Relaxed crystal structures

InMoO4 (Cmmm), relaxed in r2SCAN+U:
{"group": "Cmmm", "cell": {"a": 6.645, "b": 6.781, "c": 3.209}, "sites": [["In", "2a", 0, 0, 0], ["Mo", "2c", 0.5, 0, 0.5], ["O", "4h", 0.2156, 0, 0.5], ["O", "4i", 0, 0.3165, 0]]}

MnTeO4 (P2/c), relaxed in r2SCAN+U:
{"group": "P2/c", "cell": {"a": 4.849, "b": 5.719, "c": 5.123, "beta": 93.62}, "sites": [["Mn", "2e", 0, 0.1577, 0.25], ["Te", "2f", 0.5, 0.6614, 0.25], ["O", "4g", 0.2449, 0.1284, 0.602], ["O", "4g", 0.2882, 0.3974, 0.0618]]}
